Relaxed structures from a DFT study of a free-standing (001) film of 4 cation layers cut from polar orthorhombic (Pca21) HfO2; polar axis c, 1×2 cell, with 1 × (O²⁻ added on the positive face and O²⁻ taken off on the negative face) per 52 Å² cell, faces named by its polarization as cut

They can include metastable forms, forms that only their symmetry keeps from distorting, and reference structures, such as a clean host or a free molecule. Many lattices were held, and may come from another functional. Learned potentials proposed many of the starting structures, and made any amorphous part.

A film (16 Hf and 32 O atoms), relaxed in r2SCAN+rVV10:
48
Lattice="5.0147 0 0 0 10.4495 0 0 0 24.4" pbc="T T F"
O 1.798 1.232 7.016
O 1.741 4.13 7.224
O 4.849 9.094 7.342
O 4.547 6.288 7.78
Hf 2.688 2.579 8.073
Hf 0.76 0.102 8.235
O 4.228 1.361 8.61
Hf 1.05 5.332 8.569
Hf 3.929 7.97 8.653
O 2.35 9.354 9.222
O 2.312 6.726 9.41
O 1.779 1.554 9.639
O 2.485 4.009 9.703
O 4.924 9.615 10.007
O 0.048 4.377 10.062
O 4.792 7.098 10.28
Hf 3.371 0.459 10.536
Hf 1.399 8.237 10.849
Hf 3.505 5.442 10.886
Hf 1.175 2.985 11.141
O 4.428 1.952 11.291
O 2.79 9.439 11.901
O 2.424 6.854 11.988
O 2.142 1.382 12.162
O 2.602 4.132 12.229
O 4.765 5.856 12.537
O 0.461 8.741 12.641
O 0.401 3.385 13.086
Hf 3.629 2.481 13.283
Hf 3.915 7.603 13.261
Hf 1.53 10.309 13.545
O 4.771 0.779 13.739
Hf 1.161 5.111 13.88
O 2.689 6.364 14.538
O 2.994 9.006 14.576
O 2.533 1.314 14.673
O 2.871 3.804 14.777
O 0.175 6.926 14.808
O 0.715 9.568 15.571
O 0.528 4.599 15.711
Hf 1.749 7.823 15.721
Hf 4.128 0.371 15.764
O 0.09 1.973 16.216
Hf 3.66 5.238 16.152
Hf 1.97 2.541 16.358
O 2.905 6.956 17.016
O 2.786 0.894 17.123
O 2.869 3.997 17.384

A film (16 Hf and 32 O atoms), relaxed in r2SCAN+rVV10:
48
Lattice="5.0147 0 0 0 10.4495 0 0 0 24.2" pbc="T T F"
O 3.209 3.827 6.981
O 2.93 6.969 7.076
O 0.273 1.231 7.252
O 0.345 6.021 7.746
Hf 2.174 5.31 7.898
Hf 4.292 2.767 8.16
Hf 4.285 7.485 8.388
Hf 1.383 0.32 8.517
O 0.694 8.939 8.659
O 0.965 3.648 8.757
O 2.931 1.496 9.194
O 2.743 6.516 9.553
O 3.039 9.341 9.607
O 3.336 4.048 9.673
O 0.38 1.339 9.947
O 0.057 6.978 10.324
Hf 1.793 2.961 10.512
Hf 1.718 8.089 10.631
Hf 3.898 0.246 10.938
Hf 3.905 5.52 11.074
O 0.524 4.286 11.4
O 0.476 9.493 11.413
O 2.436 1.401 11.833
O 2.343 6.656 12.077
O 2.864 3.952 12.224
O 2.825 9.171 12.288
O 4.794 1.111 12.707
O 4.649 6.211 12.951
Hf 1.321 5.031 13.229
Hf 1.285 10.279 13.203
Hf 3.616 2.523 13.563
Hf 3.423 7.645 13.715
O 0.238 3.61 14.064
O 4.94 8.986 14.077
O 2.153 1.321 14.421
O 1.783 6.55 14.628
O 2.633 4.013 14.835
O 2.277 9.219 14.98
O 4.47 1.723 15.462
O 4.156 6.878 15.596
Hf 1.187 2.752 15.842
Hf 0.622 8.21 15.97
Hf 3.256 0.278 16.07
Hf 2.553 5.696 16.293
O 4.62 9.57 16.913
O 1.2 4.369 16.957
O 2.044 1.404 17.059
O 1.755 7.191 17.219

A film (16 Hf and 32 O atoms), relaxed in r2SCAN+rVV10:
48
Lattice="5.0147 0 0 0 10.4495 0 0 0 24.3" pbc="T T F"
O 1.801 1.113 6.998
O 1.674 4.005 7.132
O 4.948 8.939 7.421
O 4.398 6.069 7.69
Hf 2.679 2.5 8.014
Hf 0.763 0.045 8.276
Hf 0.994 5.212 8.471
Hf 3.803 7.775 8.477
O 4.223 1.302 8.551
O 2.411 9.298 9.203
O 2.164 6.662 9.317
O 1.781 1.529 9.591
O 2.443 3.976 9.611
O 0.018 4.385 10.033
O 4.649 7.186 10.166
O 0.058 9.805 10.179
Hf 3.367 0.416 10.535
Hf 3.435 5.416 10.826
Hf 1.341 8.227 10.787
Hf 1.131 2.946 11.08
O 4.342 2.006 11.223
O 2.365 6.827 11.9
O 2.766 9.389 11.884
O 2.089 1.35 12.11
O 2.538 4.118 12.153
O 4.704 5.862 12.448
O 0.445 8.667 12.632
O 0.354 3.363 13.033
Hf 3.575 2.471 13.226
Hf 3.828 7.608 13.19
Hf 1.46 10.287 13.492
O 4.69 0.744 13.648
Hf 1.081 5.101 13.813
O 2.598 6.366 14.454
O 2.927 8.998 14.537
O 2.464 1.31 14.61
O 2.81 3.809 14.698
O 0.067 6.889 14.768
O 0.64 9.561 15.51
O 0.467 4.574 15.646
Hf 4.043 0.359 15.701
Hf 1.656 7.806 15.652
O 0.019 1.962 16.112
Hf 3.597 5.243 16.069
Hf 1.895 2.55 16.28
O 2.813 6.946 16.943
O 2.715 0.908 17.061
O 2.81 4.001 17.302

A film (16 Hf and 32 O atoms), relaxed in r2SCAN+rVV10:
48
Lattice="5.0147 0 0 0 10.4495 0 0 0 24.3" pbc="T T F"
O 2.985 1.773 7.006
O 3.045 9.062 7.064
O 3.081 6.15 7.422
Hf 2.196 0.217 7.873
O 0.275 0.587 7.97
O 0.642 3.796 8.06
Hf 4.314 2.334 8.344
Hf 3.837 7.743 8.257
Hf 1.736 5.335 8.642
O 0.774 7.352 8.919
O 2.717 1.343 9.524
O 3.043 3.958 9.626
O 2.959 9.209 9.673
O 3.181 6.629 9.924
O 4.989 1.832 10.288
O 0.779 5.089 10.474
Hf 1.613 2.824 10.8
Hf 1.745 7.975 10.795
Hf 3.83 0.266 11.045
Hf 3.921 5.202 11.232
O 0.407 9.393 11.289
O 2.238 1.264 11.946
O 0.146 3.575 12.285
O 2.696 3.897 12.313
O 2.313 6.578 12.257
O 2.777 9.116 12.344
O 4.709 6.243 12.846
O 4.646 0.939 12.894
Hf 1.322 10.334 13.297
Hf 1.28 4.99 13.417
Hf 3.918 2.705 13.776
Hf 3.443 7.627 13.772
O 0.003 8.903 14.085
O 2.265 1.399 14.49
O 0.137 3.997 14.771
O 1.833 6.539 14.75
O 2.623 4.027 14.864
O 2.344 9.222 15.004
O 4.66 1.706 15.535
O 4.244 6.846 15.615
Hf 1.387 2.733 16.035
Hf 0.728 8.164 15.997
Hf 3.392 0.25 16.067
Hf 2.701 5.69 16.396
O 4.707 9.516 16.927
O 2.19 1.263 17.151
O 1.746 4.207 17.288
O 1.823 7.151 17.294

A film (16 Hf and 32 O atoms), relaxed in r2SCAN+rVV10:
48
Lattice="5.0147 0 0 0 10.4495 0 0 0 24.2" pbc="T T F"
O 2.144 1.439 6.994
O 4.932 9.344 7.221
O 4.847 6.572 7.374
O 4.829 3.775 7.505
Hf 1.071 0.187 8.109
Hf 3.302 2.623 8.068
Hf 4.054 8.021 8.42
Hf 0.713 5.233 8.512
O 4.509 1.24 8.807
O 2.449 9.348 9.075
O 2.417 4.136 9.153
O 2.401 6.728 9.3
O 2.096 1.53 9.612
O 4.898 6.768 9.926
O 5.009 9.353 9.851
O 5.007 4.201 10.16
Hf 3.507 0.269 10.486
Hf 3.424 5.4 10.748
Hf 1.414 8.065 10.678
Hf 1.189 2.801 11.011
O 4.68 1.549 11.419
O 2.769 3.789 11.846
O 2.836 9.171 11.773
O 2.253 6.622 11.936
O 2.279 1.194 12.072
O 4.623 5.865 12.418
O 0.412 8.651 12.487
O 0.449 3.341 12.967
Hf 3.694 2.353 13.238
Hf 3.776 7.572 13.182
Hf 1.513 10.253 13.331
O 4.767 0.566 13.822
Hf 1.052 5.148 13.762
O 2.574 6.348 14.466
O 2.719 8.994 14.527
O 2.463 1.237 14.566
O 2.791 3.786 14.553
O 0.065 6.956 14.678
O 0.423 4.617 15.565
Hf 4.023 0.291 15.838
Hf 1.561 7.813 15.766
Hf 3.532 5.215 16.022
O 4.957 1.981 16.061
Hf 1.84 2.512 16.166
O 0.356 9.313 16.202
O 2.773 6.867 16.951
O 2.617 0.921 17.056
O 2.731 3.947 17.206
